Relaxed surfaces of Y2Zn17 (R-3m)

Miller indices refer to the conventional cell with roughly a = 9.0 Å, c = 13.1 Å. A slab's termination, or an adsorbate's site, needn't be the most stable one. Unless it was free, the lattice is the bulk crystal's, which may come from another functional.

A (11-20) slab (4 Y and 34 Zn atoms), relaxed in RPBE with the first 17 atoms held:
38
Lattice="6.8731 0 0 1.7286 10.1672 0 0 0 24.3883" pbc="T T F"
Zn 1.369 1.498 10.844
Y 4.859 1.682 10.844
Zn 6.879 4.069 10.844
Zn 4.301 5.084 10.844
Zn 1.723 6.098 10.844
Y 3.742 8.486 10.844
Zn 7.232 8.669 10.844
Zn 2.65 3.573 12.194
Zn 5.952 6.594 12.194
Zn 0 0 12.688
Zn 2.588 0.968 13.049
Zn 6.013 9.199 13.049
Zn 0.432 2.542 13.116
Zn 1.296 7.625 13.116
Zn 5.149 4.115 13.183
Zn 3.453 6.052 13.183
Zn 0.864 5.084 13.544
Zn 4.883 1.584 7.886
Zn 0.923 5.067 8.278
Zn 7.297 2.504 8.422
Zn 5.312 4.158 8.479
Zn 3.392 6.012 8.531
Zn 2.463 0.718 8.648
Zn 1.443 7.639 8.551
Zn 6.062 9.211 8.616
Zn 1.736 10.136 8.919
Zn 2.843 3.365 8.975
Zn 5.874 6.68 9.211
Zn 3.591 8.64 13.873
Zn 5.112 1.495 14.281
Y 2.854 3.431 15.197
Y 5.667 6.765 15.236
Zn 7.615 9.187 15.408
Zn 0.824 1.11 15.512
Zn 3.405 0.057 15.644
Zn 6.457 3.604 15.557
Zn 2.161 6.525 15.579
Zn 3.114 8.777 16.425

A (11-20) slab (4 Y and 34 Zn atoms), relaxed in RPBE with the first 20 atoms held:
38
Lattice="6.8731 0 0 1.7286 10.1672 0 0 0 24.3883" pbc="T T F"
Zn 3.114 8.777 6.713
Zn 3.405 0.057 7.494
Zn 0.824 1.11 7.627
Zn 6.457 3.604 7.582
Zn 2.161 6.525 7.559
Zn 7.615 9.187 7.73
Y 2.854 3.431 7.941
Y 5.667 6.765 7.903
Zn 5.112 1.495 8.857
Zn 3.591 8.64 9.265
Zn 0.864 5.084 9.594
Zn 0.432 2.542 10.022
Zn 5.149 4.115 9.955
Zn 3.453 6.052 9.955
Zn 1.296 7.625 10.022
Zn 2.588 0.968 10.089
Zn 6.013 9.199 10.089
Zn 0 0 10.451
Zn 2.65 3.573 10.944
Zn 5.952 6.594 10.944
Y 4.825 1.688 12.091
Zn 1.751 6.075 12.221
Zn 1.31 1.583 12.35
Zn 6.899 4.056 12.294
Zn 7.316 8.643 12.317
Zn 4.339 4.998 12.384
Y 3.806 8.472 12.423
Zn 5.936 6.667 13.921
Zn 2.918 3.354 14.201
Zn 1.761 10.163 14.225
Zn 2.516 0.722 14.464
Zn 6.113 9.212 14.534
Zn 3.442 6.022 14.629
Zn 1.502 7.64 14.587
Zn 5.384 4.162 14.747
Zn 0.496 2.509 14.845
Zn 0.991 5.07 14.849
Zn 4.935 1.6 15.152

A (11-20) slab with Cl added as an adsorbate (1 Cl, 4 Y and 34 Zn atoms), relaxed in RPBE with the first 20 atoms held:
39
Lattice="6.8731 0 0 1.7286 10.1672 0 0 0 24.3883" pbc="T T F"
Zn 4.883 1.584 6.636
Zn 0.923 5.067 7.028
Zn 7.297 2.504 7.172
Zn 5.312 4.158 7.229
Zn 3.392 6.012 7.281
Zn 1.443 7.639 7.301
Zn 2.463 0.718 7.398
Zn 6.062 9.211 7.366
Zn 2.843 3.365 7.725
Zn 1.736 10.136 7.669
Zn 5.874 6.68 7.961
Zn 1.369 1.498 9.594
Y 4.859 1.682 9.594
Zn 6.879 4.069 9.594
Zn 4.301 5.084 9.594
Zn 1.723 6.098 9.594
Y 3.742 8.486 9.594
Zn 7.232 8.669 9.594
Zn 2.65 3.573 10.944
Zn 5.952 6.594 10.944
Zn 0.015 0.02 11.553
Zn 7.253 2.553 11.759
Zn 1.305 7.657 11.822
Zn 6.034 9.298 11.808
Zn 2.627 1.058 11.926
Zn 5.17 4.108 12.036
Zn 3.4 6.005 12.034
Zn 7.711 5.119 12.386
Zn 3.63 8.613 12.625
Zn 5.145 1.53 13.117
Y 2.971 3.535 14.093
Y 5.578 6.74 14.099
Zn 7.578 9.248 14.213
Zn 0.884 1.102 14.284
Zn 6.746 3.469 14.273
Zn 1.885 6.761 14.28
Zn 3.428 0.033 14.435
Zn 3.1 8.858 15.183
Cl 4.527 4.908 15.912

A (11-20) slab with OH added as an adsorbate (1 H, 1 O, 4 Y and 34 Zn atoms), relaxed in RPBE with the first 20 atoms held:
40
Lattice="6.8731 0 0 1.7286 10.1672 0 0 0 24.3883" pbc="T T F"
Zn 4.883 1.584 6.636
Zn 0.923 5.067 7.028
Zn 7.297 2.504 7.172
Zn 5.312 4.158 7.229
Zn 3.392 6.012 7.281
Zn 1.443 7.639 7.301
Zn 2.463 0.718 7.398
Zn 6.062 9.211 7.366
Zn 2.843 3.365 7.725
Zn 1.736 10.136 7.669
Zn 5.874 6.68 7.961
Zn 1.369 1.498 9.594
Y 4.859 1.682 9.594
Zn 6.879 4.069 9.594
Zn 4.301 5.084 9.594
Zn 1.723 6.098 9.594
Y 3.742 8.486 9.594
Zn 7.232 8.669 9.594
Zn 2.65 3.573 10.944
Zn 5.952 6.594 10.944
Zn 0.012 0.02 11.557
Zn 7.257 2.549 11.769
Zn 8.172 7.666 11.832
Zn 6.029 9.295 11.812
Zn 2.628 1.056 11.92
Zn 5.176 4.115 12.031
Zn 3.375 6.025 11.953
Zn 7.713 5.125 12.372
Zn 3.63 8.6 12.632
Zn 5.131 1.543 13.124
Y 3.021 3.637 14.121
Y 5.43 6.59 14.151
Zn 7.527 9.267 14.232
Zn 0.908 1.121 14.306
Zn 6.768 3.481 14.255
Zn 1.729 6.787 14.315
Zn 3.39 0.047 14.433
Zn 3.058 8.838 15.17
O 4.218 5.093 15.434
H 3.791 5.464 16.225

A (11-20) slab with OH added as an adsorbate (1 H, 1 O, 4 Y and 34 Zn atoms), relaxed in RPBE with the first 20 atoms held:
40
Lattice="6.8731 0 0 1.7286 10.1672 0 0 0 24.3883" pbc="T T F"
Zn 4.883 1.584 6.636
Zn 0.923 5.067 7.028
Zn 7.297 2.504 7.172
Zn 5.312 4.158 7.229
Zn 3.392 6.012 7.281
Zn 1.443 7.639 7.301
Zn 2.463 0.718 7.398
Zn 6.062 9.211 7.366
Zn 2.843 3.365 7.725
Zn 1.736 10.136 7.669
Zn 5.874 6.68 7.961
Zn 1.369 1.498 9.594
Y 4.859 1.682 9.594
Zn 6.879 4.069 9.594
Zn 4.301 5.084 9.594
Zn 1.723 6.098 9.594
Y 3.742 8.486 9.594
Zn 7.232 8.669 9.594
Zn 2.65 3.573 10.944
Zn 5.952 6.594 10.944
Zn 6.877 0.032 11.476
Zn 7.251 2.572 11.787
Zn 8.171 7.662 11.849
Zn 6.036 9.289 11.815
Zn 2.631 1.063 11.907
Zn 3.396 6.024 12.039
Zn 5.147 4.132 12.093
Zn 7.725 5.116 12.365
Zn 3.599 8.666 12.615
Zn 5.117 1.533 13.055
Y 5.661 6.848 13.988
Zn 0.842 1.11 14.241
Zn 7.631 9.252 14.198
Y 2.923 3.527 14.291
Zn 6.595 3.531 14.285
Zn 1.981 6.749 14.299
Zn 3.45 0.013 14.402
Zn 3.157 8.84 15.205
O 3.493 4.051 16.155
H 3.589 4.237 17.096

A (11-20) slab (4 Y and 34 Zn atoms), relaxed in RPBE with the first 20 atoms held:
38
Lattice="6.8731 0 0 1.7286 10.1672 0 0 0 24.3883" pbc="T T F"
Zn 4.883 1.584 6.636
Zn 0.923 5.067 7.028
Zn 7.297 2.504 7.172
Zn 5.312 4.158 7.229
Zn 3.392 6.012 7.281
Zn 1.443 7.639 7.301
Zn 2.463 0.718 7.398
Zn 6.062 9.211 7.366
Zn 2.843 3.365 7.725
Zn 1.736 10.136 7.669
Zn 5.874 6.68 7.961
Zn 1.369 1.498 9.594
Y 4.859 1.682 9.594
Zn 6.879 4.069 9.594
Zn 4.301 5.084 9.594
Zn 1.723 6.098 9.594
Y 3.742 8.486 9.594
Zn 7.232 8.669 9.594
Zn 2.65 3.573 10.944
Zn 5.952 6.594 10.944
Zn 0.004 0.015 11.473
Zn 6.043 9.278 11.814
Zn 2.624 1.03 11.891
Zn 7.27 2.553 11.86
Zn 5.159 4.102 12.047
Zn 3.397 6.027 12.001
Zn 8.157 7.648 11.952
Zn 7.706 5.104 12.328
Zn 3.616 8.646 12.601
Zn 5.134 1.51 13.115
Y 2.841 3.446 13.98
Y 5.656 6.79 14
Zn 7.612 9.216 14.202
Zn 0.819 1.122 14.3
Zn 3.407 0.037 14.409
Zn 6.493 3.605 14.363
Zn 2.125 6.528 14.387
Zn 3.12 8.775 15.166
